Relaxed structures from a DFT study of C in place of N at the 180° domain wall on (10-10) in wurtzite AlN

They can include metastable forms and reference structures, such as a clean host or a free molecule. Learned potentials proposed many of the starting structures, and made any amorphous part.

The defect with the wall at one place (Al108CN107, charge -1), relaxed in r2SCAN+rVV10:
216
Lattice="9.8285 0 0 0 9.4973 0 -0.001 1.5844 24.7418" pbc="T T T"
N 2.666 2.288 0.955
Al 4.593 2.288 0.958
N 7.579 2.288 0.956
Al 9.507 2.288 0.959
N 2.666 5.453 0.957
Al 4.594 5.453 0.96
N 7.579 5.453 0.957
Al 9.507 5.453 0.961
N 2.666 8.619 0.956
Al 4.594 8.619 0.958
N 7.579 8.619 0.956
Al 9.508 8.619 0.96
Al 2.119 0.705 1.838
Al 7.033 0.705 1.838
Al 2.119 3.87 1.839
Al 7.033 3.87 1.839
Al 2.119 7.036 1.839
Al 7.033 7.037 1.839
N 0.223 0.705 1.852
N 5.138 0.705 1.851
N 0.223 3.87 1.853
N 5.137 3.87 1.852
N 0.224 7.036 1.853
N 5.138 7.037 1.852
N 2.675 0.705 3.673
Al 4.576 0.705 3.681
N 7.589 0.705 3.673
Al 9.491 0.705 3.681
N 2.675 3.87 3.673
Al 4.576 3.87 3.681
N 7.589 3.87 3.674
Al 9.49 3.87 3.681
N 2.675 7.036 3.674
Al 4.576 7.036 3.681
N 7.589 7.036 3.674
Al 9.491 7.036 3.681
N 0.218 2.287 4.586
Al 2.119 2.288 4.582
N 5.132 2.288 4.587
Al 7.034 2.288 4.582
N 0.218 5.453 4.585
Al 2.119 5.453 4.581
N 5.132 5.453 4.586
Al 7.034 5.453 4.582
N 0.218 8.62 4.585
Al 2.119 8.62 4.581
N 5.132 8.62 4.586
Al 7.033 8.62 4.582
N 2.681 2.288 6.408
Al 4.576 2.288 6.425
N 7.595 2.288 6.409
Al 9.49 2.288 6.425
N 2.681 5.452 6.407
Al 4.577 5.453 6.424
N 7.594 5.453 6.409
Al 9.49 5.453 6.423
N 2.681 8.621 6.407
Al 4.577 8.62 6.424
N 7.595 8.62 6.409
Al 9.49 8.62 6.423
N 0.208 0.705 7.303
Al 2.136 0.705 7.304
N 5.123 0.705 7.305
Al 7.051 0.705 7.306
N 0.208 3.87 7.303
Al 2.136 3.87 7.304
N 5.122 3.871 7.305
Al 7.051 3.87 7.306
N 0.21 7.036 7.297
Al 2.137 7.037 7.299
N 5.122 7.037 7.303
Al 7.051 7.037 7.304
Al 0.307 0.706 9.219
N 2.236 0.705 9.202
Al 5.221 0.706 9.22
N 7.149 0.706 9.205
Al 0.307 3.87 9.219
N 2.236 3.871 9.202
Al 5.222 3.87 9.22
N 7.149 3.87 9.205
Al 0.308 7.037 9.209
N 2.237 7.037 9.195
Al 5.222 7.037 9.217
N 7.149 7.037 9.201
Al 2.777 2.288 10.103
N 4.675 2.288 10.1
Al 7.697 2.288 10.105
N 9.592 2.288 10.099
Al 2.781 5.456 10.094
N 4.677 5.455 10.098
Al 7.695 5.454 10.099
N 9.59 5.458 10.088
Al 2.781 8.618 10.094
N 4.677 8.618 10.098
Al 7.694 8.619 10.1
N 9.59 8.615 10.088
N 2.219 2.288 11.925
Al 5.24 2.288 11.94
N 7.139 2.288 11.927
Al 0.323 5.458 11.928
N 2.225 5.46 11.913
Al 5.238 5.453 11.94
N 7.136 5.456 11.922
Al 0.323 8.616 11.928
N 2.224 8.614 11.913
Al 5.238 8.62 11.94
N 7.135 8.617 11.922
Al 0.315 2.288 11.952
Al 2.777 3.877 12.838
N 4.677 3.871 12.829
N 9.592 3.892 12.814
Al 2.775 7.037 12.843
N 4.679 7.037 12.841
Al 7.691 7.037 12.845
N 9.595 7.037 12.831
Al 2.777 10.197 12.838
N 4.677 10.202 12.829
N 9.592 10.181 12.814
Al 7.691 3.873 12.857
Al 7.691 10.201 12.857
N 2.251 3.906 14.648
N 2.251 10.168 14.648
Al 0.329 3.876 14.672
Al 5.205 3.865 14.679
N 7.096 3.882 14.664
Al 0.318 7.037 14.672
N 2.223 7.037 14.665
Al 5.236 7.037 14.678
N 7.133 7.037 14.666
Al 0.329 10.198 14.672
Al 5.205 10.209 14.679
N 7.096 10.192 14.664
Al 2.687 2.288 15.586
N 4.63 2.288 15.589
Al 7.719 2.288 15.586
C 9.639 2.289 15.589
Al 7.691 5.445 15.577
Al 2.778 5.459 15.582
N 4.677 5.463 15.595
N 9.591 5.479 15.58
Al 2.777 8.614 15.583
N 4.677 8.611 15.595
Al 7.691 8.629 15.577
N 9.591 8.595 15.58
Al 0.328 2.288 17.423
Al 5.204 2.288 17.409
N 7.096 2.288 17.432
Al 0.31 5.444 17.407
N 2.218 5.454 17.417
Al 5.237 5.455 17.415
N 7.139 5.454 17.416
Al 0.31 8.63 17.407
N 2.218 8.62 17.417
Al 5.236 8.62 17.415
N 7.139 8.62 17.416
N 2.251 2.288 17.462
Al 2.777 3.875 18.335
N 4.677 3.883 18.341
Al 7.692 3.861 18.321
Al 2.771 7.037 18.322
N 4.677 7.037 18.336
Al 7.697 7.037 18.32
N 9.597 7.037 18.335
Al 2.777 10.2 18.335
N 4.677 10.191 18.341
Al 7.692 10.213 18.321
N 9.592 3.883 18.368
N 9.592 10.191 18.368
Al 0.318 3.876 20.167
N 2.224 3.876 20.175
Al 5.235 3.873 20.156
N 7.136 3.872 20.167
Al 0.317 7.037 20.155
N 2.223 7.037 20.163
Al 5.234 7.037 20.155
N 7.138 7.037 20.16
Al 0.318 10.199 20.167
N 2.224 10.199 20.175
Al 5.235 10.202 20.156
N 7.136 10.202 20.168
Al 2.78 2.289 21.065
N 4.68 2.289 21.078
Al 7.695 2.289 21.063
N 9.596 2.289 21.088
Al 2.781 5.456 21.067
N 4.681 5.457 21.08
Al 7.696 5.454 21.062
N 9.595 5.46 21.088
Al 2.781 8.618 21.067
N 4.681 8.618 21.08
Al 7.695 8.62 21.063
N 9.595 8.615 21.088
Al 0.323 2.289 22.908
N 2.22 2.289 22.905
Al 5.237 2.289 22.903
N 7.133 2.289 22.903
Al 0.323 5.457 22.909
N 2.22 5.456 22.905
Al 5.238 5.455 22.905
N 7.133 5.455 22.903
Al 0.323 8.618 22.909
N 2.22 8.619 22.905
Al 5.238 8.62 22.905
N 7.133 8.62 22.903
Al 2.765 3.872 23.786
N 4.693 3.872 23.798
Al 7.679 3.872 23.785
N 9.607 3.872 23.801
Al 2.765 7.037 23.788
N 4.693 7.038 23.8
Al 7.679 7.037 23.787
N 9.607 7.037 23.805
Al 2.764 10.203 23.786
N 4.693 10.203 23.798
Al 7.678 10.203 23.785
N 9.607 10.202 23.801

The defect with the wall at one place (Al108CN107, charge -1), relaxed in r2SCAN+rVV10:
216
Lattice="9.8285 0 0 0 9.4973 0 -0.001 1.5844 24.7418" pbc="T T T"
N 2.674 2.287 0.946
N 7.586 2.287 0.94
N 2.673 5.453 0.95
N 7.587 5.452 0.947
N 2.673 8.617 0.95
N 7.587 8.618 0.947
Al 4.6 2.287 0.962
Al 9.515 2.287 0.954
Al 4.601 5.453 0.965
Al 9.516 5.453 0.964
Al 4.601 8.618 0.965
Al 9.517 8.617 0.964
N 0.233 0.708 1.833
Al 2.128 0.704 1.844
N 5.146 0.705 1.843
Al 7.042 0.706 1.839
N 0.233 3.865 1.833
Al 2.128 3.869 1.844
N 5.146 3.868 1.843
Al 7.042 3.868 1.839
N 0.231 7.035 1.844
Al 2.126 7.035 1.85
N 5.148 7.035 1.845
Al 7.046 7.035 1.847
N 2.687 0.707 3.666
Al 4.584 0.703 3.684
N 7.598 0.71 3.658
Al 9.5 0.708 3.673
N 2.687 3.867 3.666
Al 4.584 3.87 3.684
N 7.598 3.864 3.658
Al 9.5 3.866 3.673
N 2.683 7.035 3.672
Al 4.583 7.035 3.685
N 7.603 7.035 3.67
Al 9.508 7.035 3.697
N 0.228 2.287 4.576
Al 2.132 2.287 4.589
N 5.144 2.287 4.586
Al 7.048 2.287 4.587
N 0.231 5.431 4.559
Al 7.046 5.447 4.583
Al 2.132 5.451 4.601
N 5.146 5.452 4.574
N 0.231 8.64 4.558
Al 2.132 8.62 4.602
N 5.146 8.618 4.574
Al 7.046 8.624 4.583
N 2.689 2.287 6.411
Al 4.586 2.287 6.423
N 7.599 2.287 6.41
Al 9.504 2.287 6.417
N 2.726 5.442 6.408
N 7.571 5.418 6.393
Al 9.494 5.448 6.416
Al 4.617 5.459 6.424
N 2.726 8.629 6.409
Al 4.617 8.612 6.424
Al 9.493 8.623 6.416
N 7.571 8.653 6.393
N 0.231 0.728 7.325
Al 2.131 0.695 7.322
N 5.145 0.713 7.34
Al 7.045 0.709 7.328
N 0.231 3.845 7.325
Al 2.131 3.878 7.322
N 5.145 3.861 7.34
Al 7.045 3.865 7.327
C 0.184 7.035 7.334
Al 2.104 7.036 7.331
N 5.192 7.036 7.334
Al 7.135 7.036 7.331
N 2.683 0.704 9.162
Al 4.586 0.705 9.16
N 7.604 0.704 9.162
Al 9.512 0.694 9.152
N 2.683 3.87 9.162
Al 4.586 3.87 9.16
N 7.604 3.871 9.162
Al 9.512 3.88 9.152
N 2.725 7.036 9.177
Al 4.618 7.036 9.154
N 7.571 7.036 9.207
Al 9.494 7.036 9.168
N 0.225 2.287 10.08
Al 2.125 2.287 10.065
N 5.145 2.287 10.081
Al 7.051 2.287 10.067
N 0.23 5.441 10.113
N 5.145 5.442 10.086
Al 7.045 5.45 10.08
Al 2.13 5.463 10.066
N 0.23 8.63 10.113
Al 2.13 8.608 10.066
N 5.145 8.63 10.086
Al 7.045 8.622 10.08
N 2.684 2.287 11.905
Al 4.588 2.287 11.9
N 7.599 2.287 11.908
Al 9.504 2.287 11.9
N 7.598 5.449 11.92
Al 9.504 5.448 11.912
N 2.686 5.452 11.912
Al 4.587 5.452 11.901
N 2.686 8.62 11.913
Al 4.587 8.62 11.901
N 7.598 8.623 11.92
Al 9.504 8.623 11.912
N 0.227 3.865 12.833
Al 2.126 3.87 12.807
N 5.14 3.868 12.825
Al 7.041 3.868 12.812
N 0.226 7.036 12.833
Al 2.127 7.036 12.808
N 5.141 7.036 12.823
Al 7.042 7.036 12.81
N 0.227 10.207 12.833
Al 2.126 10.202 12.807
N 5.14 10.204 12.825
Al 7.041 10.204 12.812
N 2.688 3.869 14.648
Al 4.584 3.87 14.65
N 2.689 7.036 14.648
Al 4.584 7.036 14.648
N 7.602 7.036 14.65
N 2.688 10.203 14.647
Al 4.584 10.202 14.649
N 7.602 10.203 14.65
N 7.602 3.869 14.65
Al 9.499 3.868 14.654
Al 9.498 7.036 14.653
Al 9.499 10.204 14.653
N 0.215 2.287 15.549
Al 2.143 2.287 15.531
N 5.129 2.287 15.545
Al 7.057 2.287 15.533
N 0.215 5.452 15.546
Al 2.143 5.453 15.53
N 5.129 5.453 15.543
Al 7.057 5.453 15.531
N 0.215 8.62 15.546
Al 2.143 8.619 15.53
N 5.129 8.619 15.543
Al 7.057 8.619 15.531
Al 0.315 2.288 17.448
N 2.244 2.288 17.443
Al 5.228 2.288 17.446
N 7.156 2.288 17.444
Al 0.315 5.453 17.446
N 2.243 5.453 17.442
Al 5.229 5.454 17.445
N 7.157 5.453 17.442
Al 0.315 8.62 17.446
N 2.243 8.619 17.442
Al 5.228 8.619 17.444
N 7.156 8.619 17.442
Al 2.789 3.871 18.326
N 4.685 3.871 18.339
Al 7.703 3.871 18.325
N 9.599 3.871 18.339
Al 2.789 7.036 18.325
N 4.685 7.036 18.338
Al 7.703 7.037 18.324
N 9.599 7.036 18.338
Al 2.789 10.202 18.326
N 4.685 10.202 18.338
Al 7.703 10.202 18.325
N 9.599 10.202 18.339
Al 0.331 3.871 20.168
N 2.233 3.871 20.161
Al 5.246 3.871 20.168
N 7.147 3.871 20.16
Al 0.332 7.037 20.167
N 2.233 7.037 20.16
Al 5.246 7.037 20.167
N 7.147 7.037 20.159
Al 0.332 10.202 20.168
N 2.233 10.202 20.161
Al 5.246 10.202 20.168
N 7.147 10.202 20.16
Al 2.788 2.288 21.069
N 4.69 2.288 21.073
Al 7.703 2.287 21.068
N 9.604 2.287 21.072
Al 2.789 5.454 21.069
N 4.69 5.454 21.073
Al 7.703 5.454 21.067
N 9.604 5.454 21.072
Al 2.789 8.619 21.069
N 4.69 8.619 21.073
Al 7.703 8.619 21.069
N 9.604 8.619 21.073
Al 0.332 2.287 22.91
N 2.227 2.287 22.895
Al 5.245 2.287 22.911
N 7.141 2.287 22.893
Al 0.332 5.455 22.91
N 2.228 5.454 22.895
Al 5.245 5.454 22.911
N 7.141 5.455 22.893
Al 0.331 8.619 22.911
N 2.227 8.619 22.896
Al 5.245 8.619 22.912
N 7.141 8.619 22.895
Al 2.772 3.871 23.79
N 4.7 3.871 23.79
Al 7.685 3.871 23.786
N 9.613 3.871 23.784
Al 2.771 7.037 23.793
N 4.699 7.037 23.792
Al 7.686 7.037 23.791
N 9.614 7.037 23.79
Al 2.771 10.202 23.793
N 4.699 10.202 23.792
Al 7.686 10.202 23.791
N 9.613 10.202 23.79

The defect with the wall at one place (Al108CN107, charge -1), relaxed in r2SCAN+rVV10:
216
Lattice="9.8285 0 0 0 9.4973 0 -0.001 1.5844 24.7418" pbc="T T T"
N 2.665 2.287 0.951
Al 4.593 2.288 0.959
N 7.578 2.288 0.952
Al 9.506 2.287 0.959
N 2.665 5.454 0.952
Al 4.593 5.454 0.959
N 7.578 5.454 0.952
Al 9.507 5.454 0.96
N 2.665 8.62 0.951
Al 4.593 8.62 0.959
N 7.579 8.62 0.951
Al 9.507 8.62 0.959
N 0.223 0.705 1.847
Al 2.119 0.705 1.839
N 5.137 0.705 1.848
Al 7.033 0.705 1.839
N 0.223 3.87 1.847
Al 2.119 3.87 1.838
N 5.137 3.87 1.847
Al 7.033 3.87 1.839
N 0.223 7.037 1.847
Al 2.119 7.037 1.838
N 5.137 7.037 1.847
Al 7.033 7.037 1.839
N 2.675 0.705 3.669
Al 4.576 0.705 3.682
N 7.588 0.705 3.67
Al 9.49 0.705 3.682
N 2.675 3.87 3.668
Al 4.576 3.87 3.681
N 7.589 3.87 3.669
Al 9.49 3.87 3.68
N 2.675 7.038 3.668
Al 4.576 7.037 3.681
N 7.589 7.037 3.669
Al 9.49 7.038 3.68
N 0.218 2.288 4.582
Al 2.119 2.287 4.582
N 5.132 2.288 4.583
Al 7.033 2.288 4.584
N 0.217 5.454 4.576
Al 2.119 5.454 4.578
N 5.133 5.454 4.58
Al 7.033 5.454 4.581
N 0.217 8.62 4.582
Al 2.119 8.62 4.583
N 5.132 8.62 4.583
Al 7.033 8.62 4.584
N 2.68 2.286 6.405
Al 4.576 2.287 6.426
N 7.594 2.289 6.406
Al 9.49 2.288 6.426
N 2.683 5.454 6.398
Al 4.577 5.454 6.423
N 7.593 5.454 6.404
Al 9.49 5.454 6.416
N 2.68 8.622 6.405
Al 4.576 8.621 6.427
N 7.594 8.619 6.406
Al 9.49 8.62 6.426
N 0.205 0.705 7.302
Al 2.129 0.705 7.309
N 5.126 0.705 7.302
Al 7.055 0.705 7.31
N 0.211 3.875 7.289
Al 2.137 3.873 7.297
N 5.122 3.872 7.301
Al 7.05 3.872 7.306
N 0.211 7.033 7.289
Al 2.137 7.035 7.298
N 5.122 7.036 7.301
Al 7.05 7.036 7.306
Al 0.297 0.706 9.231
N 2.229 0.705 9.204
Al 5.225 0.705 9.22
N 7.151 0.705 9.206
Al 0.307 3.876 9.206
N 2.238 3.877 9.19
Al 5.222 3.871 9.22
N 7.145 3.874 9.201
Al 0.306 7.033 9.206
N 2.237 7.031 9.19
Al 5.222 7.037 9.22
N 7.145 7.034 9.201
Al 2.78 2.294 10.091
N 4.673 2.288 10.09
Al 7.693 2.291 10.11
N 9.587 2.31 10.074
Al 2.778 5.454 10.095
N 4.674 5.454 10.104
Al 7.694 5.454 10.098
N 9.59 5.454 10.092
Al 2.78 8.614 10.09
N 4.673 8.62 10.09
Al 7.693 8.618 10.11
N 9.587 8.598 10.074
Al 0.332 2.293 11.933
N 2.251 2.323 11.906
Al 5.207 2.282 11.942
N 7.096 2.299 11.922
Al 0.321 5.454 11.934
N 2.224 5.454 11.922
Al 5.239 5.454 11.941
N 7.134 5.454 11.925
Al 0.332 8.615 11.933
N 2.252 8.585 11.906
Al 5.207 8.626 11.942
N 7.096 8.609 11.922
Al 2.777 3.877 12.839
Al 7.691 3.862 12.834
N 9.591 3.896 12.838
Al 2.777 7.032 12.839
Al 7.691 7.046 12.834
N 9.591 7.013 12.838
Al 2.686 10.203 12.843
N 4.63 10.203 12.848
Al 7.717 10.203 12.843
C 9.638 10.203 12.846
N 4.677 3.88 12.854
N 4.677 7.029 12.853
Al 0.31 3.862 14.665
N 2.218 3.871 14.675
Al 5.236 3.872 14.674
N 7.139 3.871 14.675
Al 0.31 7.048 14.665
N 2.218 7.038 14.675
Al 5.237 7.037 14.674
N 7.139 7.038 14.675
Al 0.329 10.203 14.681
N 2.25 10.203 14.72
Al 5.204 10.203 14.668
N 7.096 10.203 14.69
Al 2.776 2.292 15.593
N 4.676 2.3 15.599
Al 7.692 2.279 15.58
N 9.592 2.3 15.625
Al 2.77 5.454 15.58
N 4.677 5.454 15.594
Al 7.697 5.455 15.579
N 9.596 5.454 15.593
Al 2.776 8.617 15.593
N 4.676 8.609 15.599
Al 7.692 8.631 15.58
N 9.592 8.608 15.626
Al 0.319 2.293 17.424
N 2.223 2.293 17.433
Al 5.235 2.29 17.413
N 7.135 2.29 17.426
Al 0.318 5.455 17.412
N 2.223 5.455 17.422
Al 5.234 5.455 17.412
N 7.137 5.455 17.419
Al 0.319 8.616 17.424
N 2.223 8.616 17.433
Al 5.235 8.619 17.413
N 7.135 8.619 17.426
Al 2.778 3.874 18.329
N 4.681 3.874 18.338
Al 7.693 3.872 18.325
N 9.594 3.877 18.346
Al 2.778 7.036 18.329
N 4.681 7.035 18.338
Al 7.693 7.038 18.325
N 9.594 7.032 18.346
Al 2.777 10.203 18.328
N 4.68 10.203 18.336
Al 7.692 10.203 18.326
N 9.595 10.203 18.345
Al 0.32 3.874 20.161
N 2.224 3.873 20.166
Al 5.235 3.873 20.157
N 7.138 3.873 20.164
Al 0.32 7.035 20.161
N 2.224 7.036 20.166
Al 5.235 7.037 20.157
N 7.138 7.037 20.164
Al 0.32 10.203 20.161
N 2.224 10.203 20.166
Al 5.234 10.203 20.156
N 7.137 10.203 20.164
Al 2.781 2.289 21.065
N 4.682 2.289 21.076
Al 7.695 2.289 21.064
N 9.596 2.29 21.079
Al 2.782 5.455 21.068
N 4.682 5.455 21.078
Al 7.695 5.455 21.066
N 9.595 5.455 21.082
Al 2.781 8.62 21.065
N 4.682 8.62 21.076
Al 7.695 8.62 21.064
N 9.596 8.62 21.079
Al 0.323 2.289 22.907
N 2.219 2.289 22.9
Al 5.237 2.289 22.905
N 7.133 2.289 22.899
Al 0.323 5.455 22.908
N 2.219 5.455 22.901
Al 5.238 5.455 22.906
N 7.133 5.455 22.9
Al 0.323 8.621 22.907
N 2.219 8.62 22.9
Al 5.237 8.621 22.905
N 7.133 8.621 22.899
Al 2.764 3.872 23.787
N 4.692 3.872 23.795
Al 7.678 3.872 23.787
N 9.606 3.872 23.797
Al 2.764 7.038 23.787
N 4.692 7.038 23.796
Al 7.678 7.038 23.787
N 9.606 7.038 23.797
Al 2.764 10.204 23.786
N 4.692 10.204 23.795
Al 7.678 10.204 23.786
N 9.606 10.204 23.796

The defect with the wall at one place (Al108CN107, charge -1), relaxed in r2SCAN+rVV10:
216
Lattice="9.8285 0 0 0 9.4973 0 -0.001 1.5844 24.7418" pbc="T T T"
N 2.664 2.287 0.951
Al 4.592 2.288 0.959
N 7.577 2.288 0.952
Al 9.506 2.287 0.959
N 2.664 5.454 0.951
Al 4.592 5.454 0.959
N 7.577 5.454 0.952
Al 9.506 5.454 0.96
N 2.664 8.62 0.951
Al 4.592 8.62 0.958
N 7.578 8.62 0.952
Al 9.506 8.62 0.959
N 0.222 0.705 1.848
Al 2.118 0.705 1.839
N 5.136 0.705 1.848
Al 7.032 0.705 1.84
N 0.222 3.87 1.847
Al 2.118 3.87 1.838
N 5.136 3.87 1.847
Al 7.032 3.87 1.84
N 0.222 7.037 1.847
Al 2.118 7.037 1.838
N 5.136 7.037 1.847
Al 7.032 7.037 1.84
N 2.673 0.705 3.669
Al 4.574 0.705 3.68
N 7.587 0.705 3.671
Al 9.488 0.705 3.68
N 2.673 3.87 3.667
Al 4.574 3.87 3.679
N 7.587 3.87 3.67
Al 9.488 3.87 3.679
N 2.673 7.037 3.667
Al 4.574 7.037 3.679
N 7.587 7.037 3.67
Al 9.488 7.038 3.679
N 0.216 2.288 4.582
Al 2.119 2.288 4.585
N 5.131 2.288 4.582
Al 7.034 2.287 4.589
N 0.216 5.454 4.576
Al 2.119 5.454 4.581
N 5.131 5.454 4.58
Al 7.034 5.454 4.586
N 0.216 8.62 4.582
Al 2.119 8.62 4.585
N 5.13 8.619 4.582
Al 7.034 8.62 4.589
N 2.673 2.288 6.406
Al 4.577 2.287 6.42
N 7.588 2.287 6.411
Al 9.491 2.287 6.421
N 2.675 5.454 6.4
Al 4.578 5.454 6.416
N 7.586 5.454 6.408
Al 9.489 5.454 6.412
N 2.673 8.62 6.406
Al 4.577 8.62 6.42
N 7.588 8.62 6.411
Al 9.491 8.621 6.421
N 0.212 0.705 7.322
Al 2.111 0.705 7.324
N 5.134 0.705 7.32
Al 7.036 0.705 7.336
N 0.215 3.875 7.311
Al 2.116 3.874 7.319
N 5.132 3.872 7.319
Al 7.032 3.87 7.328
N 0.215 7.032 7.311
Al 2.116 7.034 7.319
N 5.132 7.035 7.319
Al 7.032 7.037 7.328
N 2.679 0.705 9.136
N 2.684 3.881 9.131
N 7.591 3.87 9.149
N 2.684 7.027 9.131
N 7.591 7.038 9.149
Al 4.569 0.705 9.161
N 7.593 0.705 9.159
Al 9.496 0.705 9.185
Al 4.575 3.873 9.162
Al 9.491 3.872 9.157
Al 4.575 7.034 9.162
Al 9.49 7.036 9.157
N 0.227 2.307 10.016
Al 2.144 2.297 10.032
N 5.107 2.288 10.036
N 0.208 5.454 10.035
Al 2.134 5.454 10.039
N 5.122 5.454 10.047
N 0.227 8.601 10.016
Al 2.144 8.611 10.032
N 5.107 8.62 10.036
Al 7.036 2.288 10.062
Al 7.051 5.454 10.05
Al 7.036 8.619 10.062
N 2.279 2.32 11.916
N 2.236 5.454 11.938
N 7.146 5.454 11.949
N 2.279 8.588 11.916
Al 0.324 2.293 11.952
Al 5.179 2.283 11.963
N 7.094 2.299 11.954
Al 0.305 5.454 11.953
Al 5.224 5.454 11.964
Al 0.324 8.615 11.952
Al 5.179 8.625 11.963
N 7.094 8.609 11.953
Al 2.782 3.878 12.833
Al 7.694 3.861 12.83
N 9.589 3.892 12.838
Al 2.782 7.03 12.833
Al 7.694 7.048 12.83
N 9.589 7.016 12.839
Al 2.698 10.203 12.838
Al 7.717 10.203 12.836
C 9.632 10.203 12.847
N 4.672 3.883 12.859
N 4.672 7.026 12.859
N 4.627 10.203 12.855
Al 0.313 3.861 14.669
N 2.218 3.87 14.673
Al 5.24 3.872 14.679
N 7.141 3.871 14.677
Al 0.313 7.048 14.669
N 2.218 7.038 14.673
Al 5.24 7.037 14.679
N 7.141 7.037 14.677
Al 0.329 10.203 14.681
N 2.249 10.203 14.717
Al 5.21 10.203 14.674
N 7.098 10.203 14.693
Al 2.776 2.291 15.591
N 4.677 2.3 15.6
Al 7.692 2.278 15.579
N 9.593 2.299 15.625
Al 2.77 5.454 15.578
N 4.678 5.454 15.596
Al 7.697 5.455 15.579
N 9.597 5.454 15.592
Al 2.776 8.617 15.591
N 4.676 8.609 15.6
Al 7.692 8.631 15.579
N 9.593 8.608 15.625
Al 0.32 2.293 17.424
N 2.224 2.293 17.433
Al 5.236 2.29 17.414
N 7.136 2.29 17.427
Al 0.319 5.455 17.412
N 2.223 5.454 17.421
Al 5.235 5.455 17.413
N 7.138 5.455 17.42
Al 0.32 8.616 17.424
N 2.224 8.616 17.433
Al 5.236 8.619 17.414
N 7.136 8.619 17.427
Al 2.779 3.873 18.329
N 4.681 3.874 18.339
Al 7.693 3.872 18.326
N 9.595 3.877 18.346
Al 2.779 7.036 18.329
N 4.681 7.035 18.339
Al 7.693 7.038 18.325
N 9.595 7.032 18.346
Al 2.777 10.203 18.327
N 4.68 10.203 18.336
Al 7.693 10.203 18.326
N 9.595 10.203 18.345
Al 0.321 3.874 20.161
N 2.225 3.873 20.166
Al 5.235 3.873 20.158
N 7.138 3.873 20.164
Al 0.321 7.035 20.161
N 2.225 7.036 20.166
Al 5.235 7.037 20.158
N 7.138 7.037 20.164
Al 0.321 10.203 20.161
N 2.225 10.203 20.166
Al 5.235 10.203 20.156
N 7.138 10.203 20.165
Al 2.781 2.289 21.065
N 4.682 2.289 21.076
Al 7.696 2.289 21.064
N 9.596 2.29 21.079
Al 2.782 5.455 21.067
N 4.682 5.455 21.078
Al 7.696 5.455 21.066
N 9.596 5.455 21.082
Al 2.781 8.62 21.065
N 4.682 8.62 21.076
Al 7.695 8.62 21.065
N 9.596 8.62 21.079
Al 0.323 2.289 22.907
N 2.219 2.289 22.899
Al 5.237 2.289 22.905
N 7.133 2.289 22.899
Al 0.323 5.455 22.908
N 2.219 5.455 22.901
Al 5.238 5.455 22.906
N 7.133 5.455 22.9
Al 0.323 8.62 22.907
N 2.219 8.62 22.9
Al 5.237 8.621 22.905
N 7.133 8.62 22.899
Al 2.764 3.872 23.787
N 4.692 3.872 23.795
Al 7.678 3.872 23.787
N 9.606 3.872 23.797
Al 2.764 7.038 23.787
N 4.692 7.038 23.795
Al 7.678 7.038 23.787
N 9.606 7.038 23.797
Al 2.764 10.204 23.786
N 4.692 10.204 23.795
Al 7.678 10.204 23.786
N 9.606 10.204 23.796
